Relaxed point defects in Ge2SeS (R3m)

Each is one defect in a periodic cell, named by the atoms that it adds and removes. Nearby atoms may have rearranged, and its site needn't be the most stable one. Unless it was free, the lattice is the bulk crystal's, which may come from another functional.

One S vacancy (Ge24S11Se12, charge -2), loosely relaxed in r2SCAN+rVV10:
47
Lattice="-7.369 2.1272 -7.6385 -1.8422 -7.4454 -7.6385 -9.2112 1.0636 7.6385" pbc="T T T"
Se -9.209 -5.306 -12.881
S -9.224 -1.007 -9.769
S -14.714 -4.284 -9.741
S -11.038 -4.262 -9.75
Ge -7.29 -6.166 -8.849
Ge -5.875 -3.35 -8.849
Ge -8.982 -3.201 -8.774
Ge -3.688 -6.363 -8.598
Ge -12.881 -3.199 -8.552
Ge -7.348 0.012 -8.585
Ge -10.927 -2.209 -6.77
Ge -5.565 -5.358 -6.65
Ge -9.199 -5.314 -6.691
Ge -12.896 -5.386 -6.622
Ge -14.627 -2.087 -6.617
Ge -7.431 -2.116 -6.61
Ge -9.221 1.054 -6.607
Se -3.701 -4.235 -5.365
Se -12.824 -1.064 -5.38
Se -5.514 -1.097 -5.358
Se -7.353 -4.25 -5.263
Se -14.733 -4.245 -5.259
Se -11.026 -4.242 -5.307
Se -9.24 -1.074 -5.236
S -12.911 -3.192 -2.121
S -9.234 -3.168 -2.106
S -5.565 -3.219 -2.107
S -3.628 -0.08 -2.144
S -14.735 0.031 -2.114
S -11.043 0.012 -2.084
S -7.407 -0.038 -2.116
Ge -9.192 -5.306 -0.933
Ge -3.707 -2.151 -0.907
Ge -11.046 -2.077 -0.886
Ge -7.385 -2.13 -0.897
Ge -12.84 1.059 -0.874
Ge -9.14 1.102 -0.919
Ge -13.339 -1.321 0.607
Ge -5.518 -0.769 0.738
Ge -11.027 -4.248 1.002
Ge -9.264 -1.058 1.015
Ge -14.722 2.153 1.012
Se -11.042 -0.006 2.32
Se -7.316 0.017 2.296
Se -9.178 -3.203 2.378
Se -3.718 -0.016 2.357
S -9.176 1.096 5.501

One S vacancy (Ge24S11Se12, charge -3, atomic moments summing to 0.6 μB), loosely relaxed in r2SCAN+rVV10:
47
Lattice="-7.369 2.1272 -7.6385 -1.8422 -7.4454 -7.6385 -9.2112 1.0636 7.6385" pbc="T T T"
Se -9.195 -5.308 -12.887
S -9.218 -0.988 -9.755
S -14.714 -4.27 -9.722
S -11.068 -4.257 -9.742
Ge -5.913 -3.387 -8.972
Ge -7.281 -6.141 -8.815
Ge -8.96 -3.22 -8.765
Ge -3.643 -6.345 -8.584
Ge -7.317 0.031 -8.57
Ge -12.878 -3.195 -8.53
Ge -5.586 -5.379 -6.697
Ge -9.209 -5.292 -6.712
Ge -10.943 -2.199 -6.744
Ge -7.487 -2.154 -6.681
Ge -12.9 -5.389 -6.613
Ge -14.635 -2.085 -6.608
Ge -9.244 1.037 -6.618
Se -3.724 -4.236 -5.395
Se -5.537 -1.129 -5.4
Se -11.01 -4.252 -5.299
Se -7.349 -4.247 -5.302
Se -12.847 -1.05 -5.349
Se -14.733 -4.255 -5.247
Se -9.244 -1.054 -5.238
S -12.826 -3.23 -2.138
S -9.212 -3.181 -2.087
S -5.554 -3.215 -2.091
S -3.607 -0.062 -2.127
S -11.049 0.004 -2.075
S -7.404 -0.037 -2.104
S -14.74 0.08 -2.118
Ge -9.171 -5.294 -0.892
Ge -11.042 -2.096 -0.872
Ge -7.359 -2.128 -0.877
Ge -3.662 -2.124 -0.886
Ge -12.84 1.057 -0.856
Ge -9.15 1.1 -0.918
Ge -13.413 -1.363 0.537
Ge -5.525 -0.763 0.761
Ge -11.035 -4.251 1.002
Ge -9.265 -1.048 1.018
Ge -14.728 2.129 1.007
Se -11.04 -0.004 2.323
Se -7.324 0.044 2.3
Se -9.194 -3.191 2.39
Se -3.703 -0.015 2.358
S -9.158 1.092 5.523

One Se vacancy (Ge24S12Se11, charge -2), loosely relaxed in r2SCAN+rVV10:
47
Lattice="-7.369 2.1272 -7.6385 -1.8422 -7.4454 -7.6385 -9.2112 1.0636 7.6385" pbc="T T T"
S -7.359 -4.281 -9.855
S -14.783 -4.244 -9.81
S -11.05 -4.222 -9.838
S -9.17 -0.997 -9.748
Ge -5.505 -3.199 -8.656
Ge -7.237 -0.048 -8.702
Ge -3.63 -6.354 -8.627
Ge -9.227 -3.209 -8.641
Ge -12.941 -3.08 -8.64
Ge -11.099 -2.108 -6.768
Ge -12.967 -5.289 -6.683
Ge -9.236 -5.328 -6.706
Ge -5.489 -5.339 -6.682
Ge -14.825 -2.15 -6.694
Ge -7.366 -2.151 -6.686
Ge -8.769 1.219 -6.433
Se -11.072 -4.229 -5.366
Se -12.895 -1.07 -5.376
Se -9.203 -1.103 -5.355
Se -7.384 -4.303 -5.339
Se -14.836 -4.242 -5.327
Se -3.727 -4.201 -5.306
Se -5.537 -1.088 -5.327
S -14.691 -0.031 -2.268
S -12.848 -3.209 -2.168
S -5.663 -3.203 -2.18
S -7.429 0.018 -2.195
S -11.148 0.141 -2.15
S -9.295 -3.252 -2.105
S -3.622 -0.022 -2.089
Ge -7.346 -2.141 -0.987
Ge -9.357 1.066 -1.016
Ge -5.55 1.057 -0.991
Ge -9.21 -5.342 -0.935
Ge -12.93 1.126 -0.921
Ge -11.068 -2.606 -0.629
Ge -3.157 -1.838 -0.576
Ge -5.519 -1.119 0.875
Ge -12.876 -1.037 0.908
Ge -9.229 -1.049 0.884
Ge -15.064 2.161 1.123
Ge -11.118 -4.549 1.225
Se -9.214 -3.153 2.297
Se -11.057 0.023 2.281
Se -7.348 -0.009 2.264
Se -3.603 -0.012 2.277
S -9.205 1.055 5.427

One Se vacancy (Ge24S12Se11, charge -3, atomic moments summing to 0.6 μB), loosely relaxed in r2SCAN+rVV10:
47
Lattice="-7.369 2.1272 -7.6385 -1.8422 -7.4454 -7.6385 -9.2112 1.0636 7.6385" pbc="T T T"
S -14.787 -4.252 -9.82
S -7.374 -4.271 -9.842
S -11.052 -4.2 -9.848
S -9.167 -0.993 -9.745
Ge -12.925 -3.081 -8.654
Ge -3.642 -6.361 -8.594
Ge -9.22 -3.177 -8.634
Ge -5.496 -3.184 -8.636
Ge -7.229 -0.01 -8.637
Ge -11.1 -2.106 -6.783
Ge -5.52 -5.35 -6.687
Ge -12.944 -5.296 -6.715
Ge -9.24 -5.332 -6.734
Ge -14.814 -2.149 -6.711
Ge -7.383 -2.142 -6.697
Ge -1.896 -5.657 -6.401
Ge -8.757 1.259 -6.362
Se -7.401 -4.282 -5.352
Se -14.799 -4.244 -5.351
Se -11.075 -4.234 -5.375
Se -12.892 -1.061 -5.383
Se -9.211 -1.106 -5.353
Se -3.743 -4.217 -5.313
Se -5.539 -1.091 -5.339
S -5.657 -3.212 -2.188
S -14.698 -0.039 -2.241
S -7.392 0.006 -2.207
S -9.291 -3.277 -2.096
S -12.864 -3.221 -2.15
S -3.627 -0.026 -2.096
S -11.112 0.128 -2.149
Ge -7.337 -2.142 -0.999
Ge -9.349 1.076 -1.022
Ge -5.548 1.052 -0.991
Ge -9.197 -5.377 -0.929
Ge -12.936 1.121 -0.92
Ge -11.064 -2.633 -0.624
Ge -3.124 -1.823 -0.562
Ge -12.898 -1.051 0.901
Ge -5.525 -1.102 0.868
Ge -9.245 -1.049 0.857
Ge -15.052 2.201 1.114
Se -9.199 -3.156 2.286
Se -11.06 0.02 2.27
Se -7.367 -0.006 2.252
Se -3.678 0.003 2.286
S -9.219 1.045 5.452

One interstitial S atom (Ge24S13Se12, charge -2), loosely relaxed in r2SCAN+rVV10:
49
Lattice="-7.369 2.1272 -7.6385 -1.8422 -7.4454 -7.6385 -9.2112 1.0636 7.6385" pbc="T T T"
Se -9.17 -5.296 -12.887
S -9.245 -1.638 -9.771
S -11.088 -4.364 -9.696
S -14.61 -4.206 -9.728
S -7.484 -4.335 -9.647
Ge -3.546 -6.531 -8.854
Ge -7.542 -0.008 -8.852
Ge -5.495 -3.197 -8.607
Ge -12.808 -3.135 -8.561
Ge -9.24 -3.367 -8.414
Ge -5.567 -5.357 -6.66
Ge -12.917 -5.262 -6.7
Ge -7.407 -2.169 -6.646
Ge -14.671 -2.083 -6.589
Ge -11.025 -2.125 -6.578
Ge -9.196 1.066 -6.628
Ge -9.279 -5.353 -6.521
Se -14.744 -4.251 -5.291
Se -7.382 -4.273 -5.25
Se -3.688 -4.222 -5.333
Se -5.491 -1.087 -5.331
Se -11.138 -4.232 -5.21
Se -9.159 -1.053 -5.228
Se -12.84 -1.032 -5.189
S -1.824 -1.049 -2.5
S -10.516 -6.061 -2.187
S -12.908 -3.164 -2.207
S -5.529 -3.182 -2.17
S -14.734 -0.068 -2.196
S -9.105 -3.092 -2.105
S -11.078 -0.001 -2.112
S -7.514 0.05 -2.07
S -4.227 0.233 -2.14
Ge -3.578 -1.965 -1.182
Ge -11.052 -2.147 -0.969
Ge -12.925 1.073 -0.958
Ge -8.99 -5.186 -0.868
Ge -7.296 -2.067 -0.938
Ge -9.29 1.028 -0.872
Ge -5.709 1.112 -0.782
Ge -12.966 -1.105 0.883
Ge -9.176 -1.097 0.945
Ge -11.031 -4.283 0.979
Ge -14.754 2.164 0.966
Ge -5.52 -1.043 1.074
Se -11.072 -0.008 2.124
Se -9.212 -3.193 2.355
Se -7.392 -0.062 2.437
Se -3.644 0.022 2.411

One interstitial Se atom (Ge24S12Se13, charge -2), loosely relaxed in r2SCAN+rVV10:
49
Lattice="-7.369 2.1272 -7.6385 -1.8422 -7.4454 -7.6385 -9.2112 1.0636 7.6385" pbc="T T T"
Se -9.239 -5.255 -12.63
S -9.423 -1.464 -10.217
S -11.116 -4.343 -9.752
S -7.318 -4.348 -9.758
Ge -9.173 -3.176 -8.755
Ge -3.615 -6.514 -8.559
Ge -12.73 -3.096 -8.568
Ge -5.545 -3.251 -8.459
Se -7.782 0.403 -8.151
Ge -9.201 -5.306 -6.761
Ge -11.043 -2.124 -6.778
Ge -13.03 -5.366 -6.677
Ge -7.484 -2.025 -6.724
Ge -14.805 -2.21 -6.639
Ge -5.652 -5.387 -6.463
Ge -9.427 1.196 -6.224
Se -11.071 -4.235 -5.476
Se -12.865 -1.155 -5.371
Se -7.5 -4.225 -5.285
Se -3.825 -4.274 -5.167
Se -14.683 -4.24 -5.2
Se -9.326 -1.153 -5.192
Se -5.64 -1.086 -5.221
S -11.157 -5.522 -2.554
S -14.416 -0.422 -2.254
S -3.648 -0.036 -2.162
S -13.599 2.804 -2.239
S -5.508 -3.206 -2.099
S -7.37 -0.053 -2.085
S -9.162 -3.105 -2.047
S -11.071 -0.042 -2.04
S -12.979 -3.23 -1.925
Ge -3.339 -2.248 -1.116
Ge -9.419 -5.254 -0.973
Ge -7.317 -2.14 -0.864
Ge -13.041 0.909 -0.897
Ge -9.234 1.018 -0.887
Ge -5.467 1.002 -0.924
Ge -11.08 -2.124 -0.833
Ge -9.274 -1.092 0.982
Ge -5.413 -1.082 1.026
Ge -14.928 2.147 1.039
Ge -13.054 -1.122 1.094
Ge -11.16 -4.304 1.164
Se -7.368 -0.022 2.191
Se -9.202 -3.192 2.385
Se -11.08 -0.004 2.371
Se -3.996 0.088 2.789
Ge -8.489 -0.466 4.878

One interstitial Ge atom (Ge25S12Se12, charge +2), relaxed in r2SCAN+rVV10:
49
Lattice="-7.369 2.1272 -7.6385 -1.8422 -7.4454 -7.6385 -9.2112 1.0636 7.6385" pbc="T T T"
Se -9.156 -5.285 -12.926
S -11.068 -4.267 -9.824
S -7.447 -4.298 -9.83
S -14.694 -4.202 -9.848
S -9.306 -1.033 -9.678
Ge -5.55 -3.194 -8.68
Ge -3.59 -6.33 -8.568
Ge -9.241 -3.273 -8.605
Ge -12.866 -3.227 -8.595
Ge -7.277 0.095 -8.588
Ge -5.6 -5.378 -6.721
Ge -12.915 -5.276 -6.687
Ge -7.443 -2.202 -6.698
Ge -9.249 -5.344 -6.617
Ge -14.71 -2.129 -6.617
Ge -11.065 -2.131 -6.561
Ge -9.194 1.065 -6.579
Se -3.692 -4.241 -5.449
Se -5.511 -1.06 -5.431
Se -14.718 -4.269 -5.289
Se -11.077 -4.299 -5.266
Se -7.376 -4.284 -5.303
Se -9.166 -1.083 -5.254
Se -12.903 -1.072 -5.211
Ge -3.686 -2.132 -3.666
S -12.9 -3.233 -2.203
S -9.162 -3.177 -2.213
S -14.776 0.02 -2.21
S -11.059 -0.007 -2.248
S -7.393 -0.02 -2.191
S -5.502 -3.124 -2.05
S -3.672 -0.089 -2.011
Ge -11.04 -2.121 -1.059
Ge -12.878 1.064 -1.064
Ge -9.151 -5.278 -1.029
Ge -9.246 1.054 -1.016
Ge -5.625 1.078 -0.959
Ge -7.412 -2.061 -0.943
Ge -3.653 -2.116 -0.65
Ge -12.922 -1.069 0.75
Ge -10.965 -4.275 0.943
Ge -9.157 -1.122 0.936
Ge -14.722 2.203 0.948
Ge -5.539 -1.079 1.079
Se -11.059 -0.042 2.213
Se -9.206 -3.167 2.353
Se -7.41 -0.008 2.375
Se -3.673 0.039 2.382
S -9.186 1.098 5.459

Ge in place of one S atom (Ge25S11Se12, charge -2), relaxed in r2SCAN+rVV10:
48
Lattice="-7.369 2.1272 -7.6385 -1.8422 -7.4454 -7.6385 -9.2112 1.0636 7.6385" pbc="T T T"
Se -9.214 -5.331 -12.896
Ge -7.374 -4.254 -10.191
S -11.14 -4.256 -9.772
S -9.223 -0.997 -9.761
S -14.752 -4.255 -9.733
Ge -7.345 -6.273 -8.691
Ge -9.11 -3.221 -8.69
Ge -5.611 -3.237 -8.703
Ge -3.651 -6.369 -8.579
Ge -7.337 0.035 -8.567
Ge -12.887 -3.192 -8.541
Ge -12.908 -5.349 -6.657
Ge -9.219 -5.328 -6.731
Ge -5.56 -5.33 -6.727
Ge -11.015 -2.17 -6.72
Ge -7.397 -2.16 -6.731
Ge -9.241 1.043 -6.665
Ge -14.697 -2.114 -6.607
Se -7.365 -4.254 -5.357
Se -14.693 -4.27 -5.254
Se -11.017 -4.272 -5.328
Se -3.705 -4.261 -5.301
Se -12.877 -1.053 -5.291
Se -9.206 -1.073 -5.322
Se -5.534 -1.087 -5.306
S -12.833 -3.214 -2.134
S -9.221 -3.202 -2.093
S -5.554 -3.209 -2.105
S -7.402 -0.063 -2.142
S -11.09 -0.021 -2.116
S -3.632 -0.044 -2.131
S -14.739 0.067 -2.124
Ge -9.198 1.074 -0.967
Ge -9.182 -5.298 -0.874
Ge -11.046 -2.126 -0.909
Ge -7.359 -2.109 -0.91
Ge -3.644 -2.105 -0.9
Ge -12.889 1.074 -0.908
Ge -13.01 -1.137 0.892
Ge -5.547 -1.012 0.924
Ge -11.057 -4.258 1.026
Ge -9.25 -1.062 0.971
Ge -14.741 2.116 1.03
Se -11.064 -0.009 2.319
Se -7.371 0.035 2.318
Se -3.686 0.01 2.317
Se -9.213 -3.148 2.368
S -9.18 1.077 5.53

Ge in place of one Se atom (Ge25S12Se11, charge -2), loosely relaxed in r2SCAN+rVV10:
48
Lattice="-7.369 2.1272 -7.6385 -1.8422 -7.4454 -7.6385 -9.2112 1.0636 7.6385" pbc="T T T"
Ge -9.199 -5.319 -12.683
S -7.381 -4.254 -9.83
S -14.784 -4.236 -9.782
S -11.095 -4.224 -9.838
S -9.197 -1.05 -9.799
Ge -3.652 -6.369 -8.573
Ge -9.209 -3.181 -8.646
Ge -5.499 -3.174 -8.611
Ge -12.877 -3.146 -8.615
Ge -7.329 0.025 -8.569
Ge -12.908 -5.32 -6.723
Ge -9.223 -5.332 -6.734
Ge -5.532 -5.336 -6.683
Ge -14.763 -2.143 -6.678
Ge -11.058 -2.133 -6.711
Ge -7.388 -2.137 -6.692
Ge -9.075 1.138 -6.574
Se -11.049 -4.262 -5.359
Se -14.694 -4.256 -5.337
Se -7.385 -4.268 -5.346
Se -3.711 -4.227 -5.328
Se -12.875 -1.058 -5.34
Se -9.216 -1.092 -5.334
Se -5.52 -1.108 -5.335
S -12.91 -3.211 -2.16
S -14.75 -0.007 -2.163
S -7.349 -0.049 -2.187
S -3.664 0.002 -2.165
S -9.209 -3.245 -2.142
S -5.525 -3.192 -2.141
S -11.055 -0.01 -2.146
Ge -7.306 -2.138 -0.97
Ge -9.261 1.038 -1.016
Ge -5.523 1.057 -1.004
Ge -9.194 -5.312 -0.916
Ge -11.032 -2.224 -0.903
Ge -3.519 -2.033 -0.869
Ge -12.957 1.116 -0.908
Ge -12.92 -1.078 0.926
Ge -9.217 -1.083 0.917
Ge -5.531 -1.072 0.929
Ge -11.074 -4.408 1.059
Ge -14.873 2.181 1.056
Se -9.197 -3.163 2.306
Se -11.039 0.002 2.284
Se -7.366 -0.001 2.28
Se -3.711 0 2.308
S -9.222 1.051 5.506

Ge in place of one Se atom (Ge25S12Se11, charge -1, atomic moments summing to 0.7 μB), relaxed in r2SCAN+rVV10:
48
Lattice="-7.369 2.1272 -7.6385 -1.8422 -7.4454 -7.6385 -9.2112 1.0636 7.6385" pbc="T T T"
Ge -9.208 -5.313 -12.678
S -14.786 -4.258 -9.788
S -11.067 -4.256 -9.847
S -7.355 -4.243 -9.838
S -9.179 -1.052 -9.824
Ge -9.203 -3.187 -8.659
Ge -3.663 -6.383 -8.586
Ge -12.894 -3.159 -8.632
Ge -5.504 -3.176 -8.621
Ge -7.353 0.023 -8.583
Ge -12.898 -5.323 -6.701
Ge -9.213 -5.325 -6.72
Ge -5.522 -5.324 -6.68
Ge -14.753 -2.15 -6.671
Ge -11.052 -2.128 -6.71
Ge -7.371 -2.132 -6.681
Ge -9.077 1.137 -6.571
Se -11.042 -4.252 -5.355
Se -14.685 -4.258 -5.322
Se -7.382 -4.267 -5.335
Se -3.701 -4.22 -5.323
Se -12.883 -1.062 -5.346
Se -9.218 -1.089 -5.332
Se -5.507 -1.098 -5.322
S -12.912 -3.209 -2.168
S -9.234 -3.229 -2.155
S -5.528 -3.197 -2.157
S -14.754 -0.003 -2.168
S -7.364 -0.033 -2.181
S -3.658 0.014 -2.187
S -11.085 -0.023 -2.145
Ge -7.333 -2.144 -0.982
Ge -9.268 1.036 -1.01
Ge -5.515 1.057 -1.015
Ge -9.219 -5.309 -0.924
Ge -11.061 -2.215 -0.905
Ge -3.541 -2.054 -0.92
Ge -12.971 1.101 -0.905
Ge -12.9 -1.071 0.944
Ge -9.211 -1.079 0.942
Ge -5.523 -1.066 0.928
Ge -11.065 -4.39 1.098
Ge -14.855 2.171 1.1
Se -9.182 -3.159 2.315
Se -11.037 0.004 2.299
Se -7.354 -0.005 2.284
Se -3.71 0.002 2.309
S -9.227 1.052 5.493

One Ge vacancy (Ge47S24Se24, charge -2), relaxed in r2SCAN+rVV10:
95
Lattice="-3.6845 10.6362 7.6385 11.0535 2.1272 -7.6385 -5.5267 11.6999 -7.6385" pbc="T T T"
Se 5.518 13.825 -12.926
S 7.365 8.538 -9.802
S 1.854 11.687 -9.798
S 5.531 11.693 -9.793
S -0.012 14.877 -9.792
S 3.693 14.88 -9.799
S 1.842 18.086 -9.795
Ge 7.484 6.359 -8.657
Ge 1.864 9.56 -8.61
Ge 5.551 9.566 -8.6
Ge -0.011 12.743 -8.608
Ge 3.688 12.761 -8.6
Ge 1.834 15.957 -8.611
Ge 3.696 19.16 -8.612
Ge 7.359 4.259 -6.708
Ge 1.842 7.441 -6.676
Ge 5.538 7.445 -6.689
Ge -0.017 10.638 -6.677
Ge 3.669 10.638 -6.654
Ge 7.345 10.641 -6.653
Ge -3.729 10.654 -6.665
Ge -1.884 13.819 -6.693
Ge 1.805 13.835 -6.657
Ge -0.041 17.029 -6.684
Ge 3.653 17.033 -6.659
Ge 1.825 20.232 -6.696
Ge 5.496 13.84 -6.647
Se 7.346 2.126 -5.282
Se 1.845 5.322 -5.31
Se 5.537 5.307 -5.334
Se 9.198 5.334 -5.277
Se -3.693 8.511 -5.316
Se -0.009 8.508 -5.317
Se 3.677 8.501 -5.307
Se 7.357 8.517 -5.295
Se -1.854 11.697 -5.314
Se 1.813 11.698 -5.301
Se 5.51 11.711 -5.282
Se -3.727 14.871 -5.318
Se -0.033 14.899 -5.309
Se 3.66 14.901 -5.286
Se -1.859 18.087 -5.317
Se 1.812 18.094 -5.312
Se -0.005 21.306 -5.32
S 1.805 3.164 -2.165
S -0.001 6.42 -2.164
S 3.668 6.382 -2.152
S 1.806 9.543 -2.165
S -1.857 9.576 -2.17
S 5.529 9.604 -2.169
S -0.026 12.748 -2.166
S 3.567 12.688 -2.228
S -3.68 12.754 -2.157
S -5.513 15.943 -2.162
S -1.818 15.935 -2.16
S 1.887 15.929 -2.173
S 5.526 16.091 -2.225
S -7.338 19.117 -2.177
S -3.651 19.123 -2.165
S 0.027 19.131 -2.158
S -5.494 22.317 -2.174
Ge 1.77 0.981 -1.015
Ge -0.105 4.229 -1.019
Ge 3.637 4.232 -0.98
Ge 1.828 7.449 -0.957
Ge -1.835 7.453 -0.969
Ge 5.522 7.492 -0.981
Ge -3.678 10.632 -0.964
Ge 0 10.628 -0.972
Ge 3.657 10.732 -1.023
Ge 7.406 10.731 -1.017
Ge 1.928 13.743 -1.023
Ge -5.52 13.827 -0.964
Ge -1.823 13.81 -0.966
Ge -3.661 17.007 -0.973
Ge 0.064 16.983 -0.983
Ge -5.512 20.2 -0.984
Ge -0.01 2.139 0.937
Ge 5.507 11.689 0.936
Ge 0.001 14.871 0.945
Ge -1.861 5.294 0.977
Ge 1.801 5.326 0.955
Ge -0.019 8.516 0.968
Ge 3.652 8.527 0.955
Ge -1.862 11.71 0.981
Ge 1.852 11.719 0.972
Ge -3.697 14.894 0.982
Ge -5.545 18.083 0.959
Se -0.023 6.393 2.337
Se -1.855 9.579 2.341
Se 1.82 9.583 2.336
Se -0.013 12.763 2.339
Se -5.542 15.972 2.335
Se -3.703 12.769 2.355
S -3.592 10.577 5.451
